Relaxed structures from a DFT study of interstitial B in HfZrO4 (P-1)

They can include metastable forms and reference structures, such as a clean host or a free molecule. Learned potentials proposed many of the starting structures, and made any amorphous part.

A periodic cell (BHf24O96Zr24, charge +2, atomic moments summing to 0.6 μB), relaxed in r2SCAN:
145
Lattice="4.2063 -10.4216 -5.2528 -4.2767 -10.3946 5.2606 -6.9153 -0.0147 -10.4522" pbc="T T T"
Zr -3.651 -10.645 -14.261
O -2.399 -9.056 -12.97
O -4.164 -11.323 -12.32
O -4.317 -6.124 -12.269
Zr -0.892 -10.186 -11.888
Hf -3.124 -7.61 -11.557
Hf -3.239 -12.888 -11.435
O -4.812 -8.727 -11.252
O -4.916 -13.908 -11.216
O -6.735 -16.927 -10.55
O -6.685 -11.713 -10.56
O -1.61 -11.717 -10.643
O -6.691 -6.53 -10.57
O -2.024 -9.143 -10.329
O -3.886 -6.947 -9.659
O -3.912 -17.426 -9.592
O -3.93 -12.175 -9.605
Hf -5.692 -18.392 -9.399
Hf -5.604 -8.02 -9.363
Hf -0.468 -8.017 -9.362
Hf -5.671 -2.962 -9.438
Hf -5.669 -13.25 -9.326
Zr -7.889 -15.855 -8.925
Zr -2.732 -15.861 -8.92
Zr -7.849 -10.629 -8.923
Zr -2.72 -10.637 -8.927
Zr -7.868 -5.472 -8.916
Zr -2.684 -5.437 -8.944
O -4.471 -14.766 -8.654
O 0.678 -9.546 -8.692
O -4.407 -4.3 -8.655
O -4.437 -9.538 -8.641
O -5.898 -1.107 -8.309
O -6.285 -16.953 -7.954
O -1.144 -11.78 -7.989
O -1.111 -6.57 -7.964
O -6.259 -11.768 -7.92
O -6.245 -6.532 -7.95
O -1.63 -14.278 -7.733
O -6.777 -14.246 -7.708
O -1.62 -9.06 -7.728
O -6.739 -9.04 -7.698
O -6.718 -3.71 -7.729
O 1.669 -11.307 -7.071
O -3.439 -16.488 -6.996
O -8.574 -11.326 -7.023
O -3.432 -11.284 -7.006
O -8.53 -6.052 -6.964
O -3.422 -6.078 -7.026
Zr -0.045 -10.2 -6.764
Zr -5.175 -15.404 -6.733
Zr -5.147 -10.174 -6.735
Zr -5.138 -4.979 -6.736
Hf -2.253 -17.994 -6.293
Hf -7.373 -12.799 -6.335
Hf -2.26 -12.813 -6.319
Hf -7.383 -7.596 -6.282
Hf -2.237 -7.592 -6.32
O 1.148 -8.687 -6.054
O -3.985 -19.073 -6.047
O -9.079 -13.904 -5.968
O -3.993 -13.876 -6.03
O -3.958 -8.657 -6.031
O -9.12 -8.625 -6.018
O -3.944 -3.477 -6.018
O -0.698 -11.699 -5.354
O -5.838 -16.893 -5.324
O -0.696 -16.902 -5.329
O -5.858 -11.707 -5.285
O -5.812 -6.479 -5.318
O -0.669 -6.486 -5.344
O -6.328 -14.315 -5.089
O -1.189 -14.346 -5.114
O -6.25 -9.13 -5.08
O -1.163 -9.134 -5.109
O -6.277 -3.942 -5.091
O -1.13 -3.925 -5.115
O 2.085 -12.155 -4.461
O -3.021 -17.363 -4.411
O -3.007 -12.16 -4.412
O -8.323 -11.858 -4.446
O 2.122 -6.952 -4.448
O -2.985 -6.934 -4.424
O -2.994 -1.733 -4.432
Hf 0.405 -8.024 -4.154
Hf -4.701 -13.263 -4.126
Hf 0.385 -13.239 -4.145
Hf -4.677 -7.991 -4.132
Hf -4.69 -2.832 -4.125
B -9.258 -10.849 -4.014
Zr -1.828 -15.841 -3.702
Zr -1.809 -10.64 -3.71
Zr -1.792 -5.42 -3.704
Zr -6.687 -10.598 -3.622
O -8.648 -9.661 -3.488
O -3.567 -14.764 -3.424
O 1.565 -14.738 -3.414
O -3.551 -9.541 -3.417
O 1.597 -9.534 -3.437
O -3.523 -4.326 -3.414
O -0.244 -16.976 -2.715
O -5.281 -11.787 -2.689
O -0.208 -11.771 -2.728
O -5.348 -6.573 -2.698
O -0.21 -6.567 -2.733
O -0.766 -19.471 -2.496
O -5.87 -14.252 -2.474
O -0.746 -14.265 -2.494
O -5.828 -9.061 -2.46
O -0.687 -9.066 -2.486
O -0.702 -3.865 -2.508
O -2.559 -16.485 -1.784
O -7.625 -11.271 -1.793
O -2.505 -11.275 -1.779
O -2.516 -6.095 -1.788
Zr -4.28 -15.382 -1.488
Zr 0.814 -15.413 -1.518
Zr -4.206 -10.184 -1.457
Zr 0.898 -10.202 -1.519
Zr -4.253 -4.995 -1.497
Zr 0.873 -5.018 -1.543
Hf -1.412 -18.02 -1.095
Hf -1.358 -12.8 -1.077
Hf -1.337 -7.603 -1.083
Hf -1.396 -2.405 -1.145
Hf -6.497 -12.802 -1.04
O -3.088 -13.862 -0.794
O -3.046 -8.675 -0.762
O -3.079 -3.491 -0.779
O 0.132 -1.385 -0.195
O -4.932 -11.676 -0.089
O -0.369 -19.511 0.107
O -0.3 -14.349 0.127
O -5.38 -9.116 0.142
O -0.234 -9.141 0.116
O -0.267 -3.997 0.099
O -2.109 -12.137 0.812
O -2.099 -6.952 0.834
Hf -3.837 -13.204 1.107
Hf -3.825 -8.031 1.138
Zr -6.058 -10.612 1.543
O -2.67 -14.716 1.835
O -2.649 -9.528 1.837
O -4.498 -11.758 2.497
Zr -3.372 -10.207 3.777

A periodic cell (BHf12O48Zr12, charge +3), relaxed in r2SCAN:
73
Lattice="-6.0065 5.1987 -5.2178 -6.0416 -5.2094 -5.2139 -3.3502 0.0228 10.493" pbc="T T T"
O -8.505 -0.838 -6.959
Zr -10.266 0.19 -6.692
Hf -7.441 -2.441 -6.335
Hf -7.387 2.81 -6.314
O -9.121 1.778 -6.055
O -10.907 -1.283 -5.291
O -6.308 -3.923 -5.143
O -11.413 1.264 -5.072
O -6.325 1.329 -5.133
O -7.971 -1.769 -4.442
O -8.135 3.461 -4.422
Hf -9.828 -2.776 -4.095
Hf -9.851 2.396 -4.124
Zr -12.057 -0.23 -3.658
Zr -6.981 -0.134 -3.673
O -8.687 0.867 -3.427
O -5.057 -1.284 -2.866
O -10.425 -1.349 -2.679
O -5.351 3.862 -2.703
O -5.86 -3.825 -2.478
O -10.955 1.37 -2.461
O -5.759 1.358 -2.485
O -7.537 -0.858 -1.786
O -2.474 -0.773 -1.795
O -7.661 4.32 -1.777
O -12.73 -0.843 -1.709
Zr -14.479 0.198 -1.482
Zr -9.381 0.223 -1.466
Zr -4.263 0.199 -1.417
Hf -6.453 2.825 -1.058
Hf -6.547 -2.454 -0.992
O -3.094 1.801 -0.908
O -8.173 1.736 -0.799
O -8.231 -3.468 -0.748
O -4.939 -1.278 -0.118
O -10.013 -1.27 -0.032
O -10.526 1.285 0.14
O -5.33 1.296 0.162
O -7.211 3.475 0.823
O -7.222 -1.762 0.873
O -12.308 -1.856 0.958
Hf -8.927 2.387 1.089
Hf -8.949 -2.796 1.157
Zr -0.967 -0.246 1.538
Zr -11.122 -0.234 1.59
Zr -6.027 -0.203 1.552
O -7.789 -4.335 1.843
O -12.903 0.772 1.828
O -7.762 0.88 1.784
O -2.647 0.898 1.795
O -4.446 -1.347 2.515
O -9.535 3.848 2.538
O -9.558 -1.365 2.646
O -10.111 -3.857 2.744
O -10.087 1.385 2.729
O -4.936 1.383 2.757
O -6.728 -0.829 3.479
Zr -3.384 0.217 3.719
Zr -8.46 0.33 3.688
Hf -5.599 -2.395 4.121
Hf -5.55 2.813 4.19
O -7.333 1.856 4.403
O -7.302 -3.471 4.491
O -4.093 -1.29 5.168
O -9.134 3.952 5.18
O -8.693 -0.986 5.398
O -4.479 1.28 5.373
O -6.493 -1.629 6.147
Hf -8.096 2.492 6.318
Hf -8.1 -3.054 6.376
B -7.624 -0.711 6.425
O -7.082 0.582 6.749
Zr -4.99 -0.177 6.802

A periodic cell (BHf12O48Zr12, charge +1), relaxed in r2SCAN:
73
Lattice="-6.0065 5.1987 -5.2178 -6.0416 -5.2094 -5.2139 -3.3502 0.0228 10.493" pbc="T T T"
O -8.525 -0.931 -7.056
Zr -10.214 0.231 -6.717
Hf -7.367 -2.446 -6.337
Hf -7.342 2.807 -6.294
O -9.003 1.665 -5.984
O -10.913 -1.237 -5.311
O -6.263 -3.954 -5.101
O -11.375 1.285 -5.085
O -6.209 1.269 -5.075
O -8.093 -1.75 -4.434
O -8.038 3.421 -4.393
Hf -9.757 -2.851 -4.08
Hf -9.788 2.382 -4.082
Zr -6.922 -0.251 -3.822
Zr -12.083 -0.217 -3.713
Zr -6.873 4.944 -3.684
O -8.668 0.834 -3.389
O -10.47 -1.354 -2.717
O -5.395 -1.391 -2.734
O -5.314 3.679 -2.708
O -5.797 -3.898 -2.468
O -11.018 1.358 -2.479
O -6.142 1.081 -2.201
O -12.767 -0.903 -1.797
O -2.533 -0.927 -1.807
O -7.706 -0.826 -1.802
O -7.629 4.254 -1.772
Zr -14.488 0.22 -1.477
Zr -9.56 0.195 -1.548
Zr -4.291 0.154 -1.422
B -6.938 0.257 -1.146
Hf -6.41 -2.35 -0.996
Hf -6.378 2.882 -1.018
O -8.189 -3.443 -0.812
O -3.017 1.693 -0.781
O -7.915 1.327 -0.708
O -10.034 -1.285 -0.11
O -4.698 -1.387 -0.041
O -10.435 1.302 0.115
O -5.252 1.406 0.203
O -12.321 -1.723 0.8
O -7.252 3.462 0.771
O -7.186 -1.824 0.863
Hf -8.937 -2.832 1.093
Hf -8.948 2.383 1.171
Zr -6.025 -0.199 1.419
Zr -11.132 -0.219 1.557
O -7.805 -4.366 1.801
O -2.573 0.842 1.822
O -12.855 0.885 1.842
O -7.738 0.906 1.845
O -9.562 -1.364 2.498
O -4.423 -1.362 2.538
O -9.579 3.831 2.534
O -10.089 -3.867 2.763
O -10.055 1.347 2.774
O -4.881 1.347 2.754
O -6.752 -0.876 3.405
Zr -8.448 0.197 3.72
Zr -3.338 0.209 3.737
Hf -5.538 2.789 4.122
Hf -5.605 -2.334 4.152
O -7.25 1.732 4.425
O -7.289 -3.478 4.455
O -9.137 -1.295 5.112
O -9.093 3.938 5.142
O -3.998 -1.297 5.15
O -4.491 1.268 5.369
O -6.366 -1.698 6.039
Hf -7.944 2.439 6.26
Hf -8.062 -2.83 6.356
Zr -5.186 -0.212 6.799
O -7 0.89 7.125

A periodic cell (BHf12O48Zr12, charge +1), relaxed in r2SCAN:
73
Lattice="-6.0065 5.1987 -5.2178 -6.0416 -5.2094 -5.2139 -3.3502 0.0228 10.493" pbc="T T T"
O -8.568 -0.939 -7.056
Zr -10.274 0.221 -6.742
Hf -7.409 -2.413 -6.298
Hf -7.323 2.79 -6.331
O -9.028 1.702 -6.036
O -10.974 -1.279 -5.353
O -6.284 -3.927 -5.129
O -11.348 1.294 -5.09
O -6.25 1.265 -5.12
O -8.092 3.478 -4.47
O -8.14 -1.726 -4.43
Hf -9.777 2.34 -4.127
Hf -9.881 -2.77 -4.044
Zr -6.92 -0.252 -3.693
Zr -11.985 -0.302 -3.6
O -8.589 0.909 -3.393
O -5.321 3.848 -2.783
O -5.304 -1.381 -2.744
O -10.248 -1.289 -2.64
O -5.836 -3.853 -2.497
O -10.942 1.323 -2.481
O -5.781 1.333 -2.473
O -2.491 -0.911 -1.856
O -7.585 -0.868 -1.775
O -7.618 4.309 -1.832
O -12.731 -0.801 -1.704
Zr -4.162 0.166 -1.6
Zr -14.503 0.233 -1.508
Zr -9.348 0.203 -1.47
Hf -6.456 2.823 -1.213
Hf -6.442 -2.386 -1.068
O -8.144 -3.451 -0.766
O -8.189 1.747 -0.775
O -3.164 1.721 -0.755
O -10.022 -1.293 -0.07
O -4.888 -1.179 -0.104
O -10.561 1.259 0.127
O -5.666 1.518 0.389
O -12.355 -1.762 0.795
O -7.229 -1.686 0.83
O -7.279 3.411 0.764
Hf -8.936 -2.816 1.124
Hf -9.106 2.402 1.05
B -6.503 2.354 1.445
Zr -11.19 -0.283 1.533
Zr -0.906 -0.199 1.467
Zr -5.947 -0.31 1.576
O -7.781 -4.371 1.792
O -12.881 0.887 1.825
O -2.604 0.909 1.807
O -7.481 1.301 1.888
O -4.429 -1.414 2.507
O -9.556 -1.335 2.535
O -9.572 3.844 2.491
O -9.993 1.325 2.716
O -10.11 -3.832 2.762
O -4.832 1.234 2.805
O -6.788 -0.882 3.398
Zr -3.276 0.244 3.749
Zr -8.5 0.22 3.781
Hf -5.609 -2.409 4.122
Hf -5.561 2.794 4.054
O -7.333 -3.429 4.421
O -7.268 1.713 4.451
O -9.164 -1.261 5.14
O -4.021 -1.292 5.102
O -9.113 3.931 5.101
O -4.436 1.283 5.36
O -6.329 -1.723 6.018
Hf -8.041 -2.814 6.337
Hf -8.018 2.41 6.316
Zr -5.121 -0.194 6.72
O -6.847 0.883 7.02

A periodic cell (BHf24O96Zr24, charge -1), relaxed in r2SCAN:
145
Lattice="4.2063 -10.4216 -5.2528 -4.2767 -10.3946 5.2606 -6.9153 -0.0147 -10.4522" pbc="T T T"
Zr -3.529 -10.647 -14.226
O -2.478 -9.072 -12.996
O -4.288 -11.307 -12.292
O -4.33 -6.109 -12.256
Zr -0.912 -10.222 -11.976
Hf -3.149 -12.817 -11.562
Hf -3.146 -7.614 -11.554
O -4.865 -13.899 -11.26
O -4.844 -8.709 -11.264
O -6.757 -16.878 -10.569
O -6.713 -11.71 -10.574
O -1.578 -11.701 -10.591
O -6.693 -6.533 -10.56
O -6.778 -1.426 -10.568
O -2.04 -9.163 -10.367
O -3.964 -17.301 -9.668
O -3.904 -12.16 -9.665
O -3.877 -6.996 -9.654
Hf -5.772 -18.349 -9.377
Hf -5.632 -13.222 -9.354
Hf -5.61 -8.055 -9.363
Hf -0.474 -8.044 -9.394
Hf -5.559 -2.852 -9.36
Zr -7.901 -15.811 -8.917
Zr -2.741 -15.846 -8.938
Zr -7.858 -10.655 -8.913
Zr -2.71 -10.652 -8.943
Zr -7.825 -5.459 -8.929
Zr -2.693 -5.459 -8.949
O -4.435 -9.555 -8.658
O 0.683 -9.564 -8.696
O -4.481 -4.464 -8.682
O -4.46 -14.727 -8.641
O -6.25 -11.754 -7.955
O -1.124 -11.79 -7.98
O -1.103 -6.59 -7.979
O -6.159 -1.352 -7.96
O -6.32 -16.945 -7.932
O -6.235 -6.582 -7.937
O -1.624 -14.275 -7.73
O -6.771 -14.248 -7.695
O -6.741 -9.062 -7.693
O -1.612 -9.074 -7.745
O -6.725 -3.85 -7.713
O -8.631 -11.464 -7.117
O 1.68 -11.312 -7.051
O -3.449 -16.505 -7.02
O -3.419 -11.299 -7.027
O -8.566 -6.14 -7.016
O -3.397 -6.091 -7.011
Zr -0.032 -10.205 -6.766
Zr -5.178 -15.395 -6.731
Zr -5.154 -10.196 -6.73
Zr -5.126 -4.989 -6.741
Hf -2.269 -18.024 -6.322
Hf -7.408 -12.812 -6.256
Hf -2.261 -12.817 -6.318
Hf -7.301 -7.564 -6.283
Hf -2.227 -7.61 -6.321
O 1.13 -8.656 -6.082
O -3.955 -3.455 -6.061
O -3.999 -19.09 -6.045
O -9.127 -13.906 -5.989
O -3.972 -13.888 -6.033
O -3.927 -8.682 -6.036
O -8.954 -8.738 -5.849
O -0.711 -16.914 -5.35
O -0.692 -11.706 -5.356
O -0.668 -6.484 -5.351
O -5.843 -16.923 -5.334
O -5.792 -11.706 -5.349
O -5.79 -6.47 -5.32
O -6.269 -14.39 -5.102
O -1.182 -14.353 -5.114
O -6.194 -9.088 -5.092
O -1.149 -9.144 -5.118
O -6.267 -3.922 -5.097
O -1.141 -3.924 -5.127
B -8.863 -9.926 -4.833
O 2.117 -6.92 -4.454
O -3.032 -17.371 -4.42
O -3.009 -12.163 -4.423
O 2.087 -12.15 -4.441
O -2.976 -6.95 -4.424
O -2.98 -1.751 -4.436
O -7.997 -12.442 -4.242
Hf 0.432 -8.036 -4.152
Hf -4.737 -13.239 -4.125
Hf 0.405 -13.235 -4.147
Hf -4.681 -8.028 -4.113
Hf -4.689 -2.826 -4.135
Zr -1.838 -15.848 -3.714
Zr -6.928 -10.642 -3.732
Zr -1.811 -10.65 -3.716
Zr -1.791 -5.436 -3.714
O 1.608 -9.534 -3.453
O -8.594 -9.393 -3.451
O -3.568 -14.745 -3.428
O 1.577 -14.747 -3.43
O -3.525 -9.537 -3.417
O -3.531 -4.341 -3.435
O -0.25 -16.98 -2.735
O -5.299 -11.825 -2.685
O -0.228 -11.778 -2.736
O -5.355 -6.564 -2.716
O -0.217 -6.578 -2.733
O -0.78 -19.478 -2.514
O -5.892 -14.287 -2.481
O -0.734 -14.269 -2.495
O -5.815 -9.053 -2.468
O -0.707 -9.07 -2.499
O -0.723 -3.88 -2.502
O -2.57 -16.476 -1.806
O -2.533 -11.296 -1.81
O -7.657 -11.243 -1.772
O -2.534 -6.112 -1.802
Zr -4.291 -15.389 -1.505
Zr 0.853 -15.386 -1.525
Zr -4.27 -10.205 -1.505
Zr 0.886 -10.203 -1.544
Zr -4.264 -5.005 -1.506
Zr 0.855 -4.995 -1.506
Hf -1.406 -18.016 -1.122
Hf -6.501 -12.785 -1.086
Hf -1.373 -12.794 -1.089
Hf -1.354 -7.614 -1.08
Hf -1.378 -2.422 -1.095
O -3.088 -13.884 -0.791
O -3.05 -8.716 -0.757
O -3.08 -3.497 -0.786
O -4.938 -11.683 -0.086
O -0.449 -19.451 0.077
O -0.282 -14.319 0.129
O -5.388 -9.131 0.137
O -0.251 -9.142 0.116
O -0.266 -3.983 0.111
O -2.159 -12.107 0.762
O -2.115 -6.931 0.8
Hf -3.857 -13.208 1.103
Hf -3.813 -8.05 1.137
Zr -6.052 -10.622 1.555
O -2.684 -14.699 1.836
O -2.598 -9.463 1.918
O -4.504 -11.786 2.528
Zr -3.367 -10.282 3.837

A periodic cell (BHf12O48Zr12, charge -1), relaxed in r2SCAN:
73
Lattice="-6.0065 5.1987 -5.2178 -6.0416 -5.2094 -5.2139 -3.3502 0.0228 10.493" pbc="T T T"
O -8.514 -0.876 -6.992
Zr -10.289 0.163 -6.743
Hf -7.355 -2.394 -6.288
O -9.074 1.636 -5.978
O -10.945 -1.291 -5.308
O -6.319 -3.98 -5.096
O -6.251 1.242 -5.11
O -11.405 1.27 -5.066
O -8.115 -1.747 -4.379
O -8.117 3.435 -4.446
Hf -4.742 -2.866 -4.072
Hf -9.827 -2.815 -4.105
Hf -9.813 2.366 -4.128
Zr -12.064 -0.229 -3.658
Zr -6.921 -0.22 -3.693
O -8.647 0.879 -3.371
O -10.456 -1.361 -2.696
O -5.375 -1.348 -2.702
O -5.366 3.778 -2.692
O -5.861 -3.856 -2.457
O -5.855 1.333 -2.469
O -10.947 1.369 -2.455
O -7.66 -0.88 -1.753
O -7.653 4.295 -1.785
O -12.694 -0.825 -1.679
O -2.414 -0.664 -1.659
Zr -9.368 0.221 -1.466
Zr -4.24 0.249 -1.501
Zr -14.465 0.216 -1.388
Hf -6.458 -2.384 -1.064
Hf -6.486 2.801 -1.044
O -8.165 -3.471 -0.768
O -3.081 1.808 -0.798
O -8.214 1.741 -0.737
O -10.024 -1.256 -0.061
O -4.883 -1.28 -0.103
O -5.372 1.283 0.139
O -10.572 1.314 0.185
O -7.206 -1.721 0.834
O -7.221 3.484 0.846
O -12.292 -1.853 0.891
Hf -8.911 -2.792 1.141
Hf -8.988 2.425 1.175
Zr -0.909 -0.287 1.492
Zr -6.031 -0.2 1.545
Zr -11.21 -0.239 1.562
O -13.095 0.546 1.712
O -7.735 0.901 1.836
O -2.632 0.865 1.804
O -7.737 -4.284 1.877
O -4.436 -1.355 2.515
O -9.567 -1.349 2.545
O -9.32 3.93 2.607
O -10.027 -3.798 2.796
O -9.995 1.295 2.781
O -4.925 1.355 2.763
O -6.738 -0.882 3.453
Zr -3.334 0.233 3.735
Zr -8.468 0.216 3.767
Hf -10.788 2.807 4.04
Hf -5.555 -2.382 4.118
Hf -5.549 2.804 4.192
O -7.28 -3.4 4.513
O -7.27 1.741 4.455
O -9.158 -1.293 5.171
O -4.026 -1.279 5.151
O -9.11 3.904 5.183
O -4.41 1.302 5.363
O -6.465 -1.549 6.061
Hf -8.048 2.378 6.352
Zr -5.008 -0.135 6.882
O -6.868 0.89 7.095
B -5.962 -2.235 7.169

A periodic cell (BHf12O48Zr12, charge +2, atomic moments summing to 0.6 μB), relaxed in r2SCAN:
73
Lattice="-6.0065 5.1987 -5.2178 -6.0416 -5.2094 -5.2139 -3.3502 0.0228 10.493" pbc="T T T"
O -8.581 -0.859 -7.012
Zr -10.29 0.236 -6.731
Hf -7.43 -2.374 -6.339
Hf -7.373 2.788 -6.318
O -9.1 1.739 -6.006
O -10.942 -1.278 -5.317
O -6.304 -3.988 -5.119
O -11.421 1.264 -5.07
O -6.348 1.313 -5.112
O -8.16 -1.727 -4.423
O -8.148 3.487 -4.426
Hf -9.866 -2.789 -4.084
Hf -9.842 2.382 -4.123
Zr -6.977 -0.194 -3.764
Zr -12.069 -0.235 -3.661
O -8.656 0.895 -3.396
O -5.034 -1.091 -3.059
O -10.463 -1.347 -2.685
O -5.361 3.914 -2.731
O -5.857 -3.697 -2.496
O -10.946 1.363 -2.459
O -5.74 1.396 -2.48
O -7.508 -0.882 -1.829
O -2.487 -0.861 -1.821
O -7.666 4.323 -1.769
O -12.75 -0.852 -1.718
Zr -9.354 0.212 -1.488
Zr -14.47 0.207 -1.447
Zr -4.246 0.239 -1.396
Hf -6.461 2.833 -1.067
Hf -6.572 -2.45 -0.962
O -8.154 1.7 -0.755
O -3.073 1.734 -0.796
O -8.24 -3.481 -0.729
O -10.03 -1.268 -0.073
O -4.944 -1.291 -0.143
O -10.513 1.298 0.146
O -5.378 1.289 0.167
O -7.216 3.468 0.836
O -12.356 -1.765 0.908
O -7.256 -1.738 0.87
Hf -8.904 2.345 1.136
Hf -8.975 -2.788 1.165
Zr -0.973 -0.234 1.524
Zr -11.163 -0.196 1.569
Zr -6.056 -0.203 1.567
O -12.896 0.93 1.845
O -2.655 0.908 1.84
O -7.791 -4.318 1.863
O -7.763 0.867 1.868
O -9.624 -1.345 2.535
O -4.456 -1.348 2.516
O -9.487 3.838 2.56
O -10.087 -3.847 2.785
O -10.089 1.367 2.766
O -4.964 1.361 2.784
O -6.766 -0.901 3.458
Zr -3.388 0.222 3.732
Zr -8.482 0.214 3.812
Hf -5.56 -2.391 4.119
Hf -5.58 2.815 4.193
O -7.268 -3.465 4.513
O -7.327 1.807 4.463
O -9.252 -1.353 5.097
O -4.063 -1.298 5.177
O -9.142 3.919 5.17
O -4.481 1.285 5.395
O -6.539 -1.422 6.027
Hf -8.15 -2.918 6.307
Hf -8.097 2.476 6.327
B -7.469 -0.414 6.469
Zr -4.911 -0.187 6.844
O -6.86 0.775 6.987

A periodic cell (BHf12O48Zr12, charge +3), relaxed in HSE06:
73
Lattice="-6.0065 5.1987 -5.2178 -6.0416 -5.2094 -5.2139 -3.3502 0.0228 10.493" pbc="T T T"
O -8.537 -0.91 -7.044
Zr -10.237 0.194 -6.67
Hf -7.381 -2.431 -6.277
Hf -7.373 2.9 -6.238
O -9.091 1.748 -6.01
O -10.92 -1.263 -5.315
O -6.274 1.248 -5.205
O -6.292 -3.948 -5.091
O -11.382 1.268 -5.069
O -8.096 -1.745 -4.413
O -8.094 3.473 -4.367
Hf -9.828 -2.825 -4.122
Hf -4.834 -2.8 -4.144
Hf -9.819 2.397 -4.113
Zr -12.018 -0.211 -3.652
Zr -6.924 -0.211 -3.715
O -8.637 0.853 -3.416
O -10.455 -1.357 -2.7
O -5.347 -1.357 -2.72
O -5.297 3.856 -2.703
O -5.734 -3.882 -2.503
O -5.828 1.35 -2.525
O -10.908 1.35 -2.436
O -7.627 -0.88 -1.799
O -2.475 -0.786 -1.758
O -7.64 4.319 -1.768
O -12.73 -0.83 -1.717
Zr -14.452 0.227 -1.451
Zr -9.304 0.165 -1.54
Zr -4.245 0.207 -1.529
Hf -6.435 -2.395 -1.058
Hf -6.446 2.815 -1.085
O -8.156 -3.481 -0.763
O -8.272 1.749 -0.754
O -3.082 1.746 -0.824
O -10.01 -1.258 -0.076
O -4.896 -1.249 -0.103
O -5.401 1.276 0.122
O -10.763 1.341 0.306
O -7.188 -1.704 0.849
O -7.157 3.47 0.847
O -12.341 -1.822 0.871
Hf -8.863 -2.838 1.113
Hf -8.866 2.496 1.107
Zr -6.037 -0.17 1.529
B -11.568 1.886 1.507
Zr -11.111 -0.482 1.561
Zr -0.894 -0.229 1.564
O -2.601 0.892 1.839
O -12.697 0.989 1.784
O -7.72 -4.318 1.869
O -7.903 0.868 1.889
O -4.499 -1.323 2.495
O -10.519 1.647 2.533
O -9.547 -1.343 2.578
O -9.49 3.93 2.573
O -4.94 1.349 2.732
O -10.062 -3.843 2.76
O -6.714 -0.8 3.572
Zr -3.34 0.238 3.719
Zr -8.399 0.196 3.786
Hf -5.561 -2.39 4.084
Hf -5.556 2.8 4.138
O -7.312 1.782 4.421
O -7.34 -3.357 4.465
O -4.061 -1.258 5.143
O -9.116 -1.27 5.192
O -9.11 3.962 5.204
O -4.435 1.296 5.36
Hf -8.07 2.381 6.34
O -6.115 -2.031 6.365
Zr -5.066 -0.113 6.836
O -6.892 0.777 6.981

A periodic cell (BHf12O48Zr12, charge +2, net moment 1 μB), relaxed in HSE06:
73
Lattice="-6.0065 5.1987 -5.2178 -6.0416 -5.2094 -5.2139 -3.3502 0.0228 10.493" pbc="T T T"
O -11.063 -1.083 -8.281
O -8.526 -0.868 -7.053
Zr -10.269 0.234 -6.615
Hf -7.395 -2.413 -6.317
Hf -7.413 2.831 -6.341
O -9.099 1.716 -6.011
O -10.969 -1.287 -5.364
O -6.366 -3.899 -5.11
O -6.284 1.206 -5.117
O -11.398 1.272 -5.044
O -8.163 -1.706 -4.429
O -8.14 3.494 -4.431
Hf -9.857 -2.824 -4.12
Hf -9.845 2.412 -4.087
Zr -7.002 -0.241 -3.692
Zr -12.083 -0.205 -3.643
O -8.665 0.903 -3.361
O -10.493 -1.345 -2.699
O -5.392 -1.279 -2.73
O -5.748 -3.814 -2.475
O -5.827 1.489 -2.493
O -10.972 1.346 -2.429
O -12.801 -0.908 -1.766
O -7.7 -0.888 -1.783
O -2.57 -0.859 -1.814
O -7.501 4.318 -1.848
Zr -9.407 0.213 -1.485
Zr -4.262 0.237 -1.515
Zr -14.499 0.208 -1.399
Hf -6.48 -2.372 -1.064
Hf -6.556 2.754 -0.964
O -3.081 1.731 -0.786
O -8.175 -3.518 -0.748
O -8.223 1.71 -0.725
O -4.921 -1.264 -0.103
O -10.096 -1.294 -0.036
O -5.395 1.261 0.149
O -10.499 1.271 0.183
O -7.232 -1.723 0.834
O -12.566 -1.415 0.813
O -7.233 3.48 0.864
Hf -8.919 -2.862 1.139
Hf -8.954 2.419 1.164
B -13.494 -0.413 1.251
Zr -0.953 -0.185 1.451
Zr -10.945 -0.189 1.626
Zr -6.049 -0.227 1.556
O -12.876 0.771 1.782
O -2.616 0.902 1.836
O -7.766 -4.333 1.889
O -7.76 0.89 1.876
O -4.45 -1.331 2.529
O -9.617 3.869 2.533
O -9.521 -1.352 2.559
O -10.093 -3.849 2.771
O -10.06 1.343 2.782
O -4.908 1.358 2.761
O -6.742 -0.851 3.479
Zr -3.325 0.216 3.727
Zr -8.443 0.21 3.768
Hf -5.546 2.813 4.119
Hf -5.597 -2.384 4.196
O -7.347 -3.403 4.465
O -7.256 1.726 4.512
O -4.005 -1.253 5.139
O -9.234 3.862 5.093
O -9.163 -1.278 5.168
O -4.487 1.297 5.366
O -6.329 -1.746 6.117
Hf -8.115 -2.731 6.326
Hf -8.13 2.282 6.305
Zr -5.141 -0.189 6.784
O -6.859 0.938 7.077
